Relaxed structures from a DFT study of the gas-phase ligand exchange NiCl2 + Al(CH3)3 → Ni(CH3)Cl + Al(CH3)2Cl

They can include metastable forms and fragments. Learned potentials proposed many of the starting structures.

A free molecule (1 C, 1 Cl, 3 H and 1 Ni atoms, triplet), relaxed in ωB97X-D3(BJ):
6
pbc="F F F"
Ni 1.076 0.45 -0.072
C -0.596 -0.463 0.201
H -1.338 0.202 0.669
H -1.001 -0.844 -0.75
H -0.419 -1.321 0.876
Cl 2.278 1.975 -0.924

A free molecule (1 C, 1 Cl, 3 H and 1 Ni atoms, singlet), relaxed in ωB97X-D3(BJ):
6
pbc="F F F"
Ni 0.849 0.348 -0.878
C -0.091 -0.12 0.684
H 0.647 -0.016 1.505
H -0.446 -1.159 0.622
H -0.936 0.566 0.844
Cl -0.023 0.382 -2.777

The products' complex (1 Al, 3 C, 2 Cl, 9 H and 1 Ni atoms, triplet), relaxed in ωB97X-D3(BJ):
16
pbc="F F F"
Ni -0.115 0.809 1.923
Cl -1.732 0.671 0.322
Cl 1.002 -1.045 1.208
Al -0.336 -0.872 -0.652
C 0.789 2.463 2.343
H 1.513 2.282 3.156
H 1.318 2.837 1.454
H 0.043 3.208 2.669
C 0.689 0.062 -2.012
H 1.509 -0.565 -2.403
H 1.141 0.986 -1.614
H 0.057 0.347 -2.871
C -1.317 -2.536 -0.847
H -1.809 -2.834 0.093
H -2.102 -2.451 -1.619
H -0.65 -3.362 -1.149

An intermediate (1 Al, 3 C, 2 Cl, 9 H and 1 Ni atoms, triplet), relaxed in ωB97X-D3(BJ):
16
pbc="F F F"
Ni -1.721 -0.979 -0.037
Cl -1.489 0.328 1.954
Cl -3.041 -2.312 -1.055
Al 0.168 0.347 0.429
C 0.426 -1.68 0.308
H -0.181 -2.598 0.22
H 1.16 -1.74 -0.514
H 0.954 -1.786 1.272
C -0.981 0.851 -1.188
H -1.103 1.914 -0.915
H -1.943 0.571 -1.652
H -0.235 0.77 -1.998
C 1.749 1.412 0.744
H 2.269 1.098 1.664
H 2.469 1.325 -0.088
H 1.499 2.48 0.854

An intermediate (1 Al, 3 C, 2 Cl, 9 H and 1 Ni atoms, triplet), relaxed in ωB97X-V:
16
pbc="F F F"
Ni -1.681 -0.972 -0.064
Cl -1.497 0.316 1.943
Cl -3.013 -2.306 -1.071
Al 0.178 0.357 0.439
C 0.407 -1.679 0.303
H -0.204 -2.598 0.246
H 1.135 -1.764 -0.525
H 0.949 -1.777 1.263
C -0.989 0.834 -1.183
H -1.092 1.902 -0.911
H -1.967 0.576 -1.629
H -0.261 0.748 -2.011
C 1.761 1.423 0.75
H 2.283 1.11 1.671
H 2.48 1.337 -0.083
H 1.511 2.492 0.862
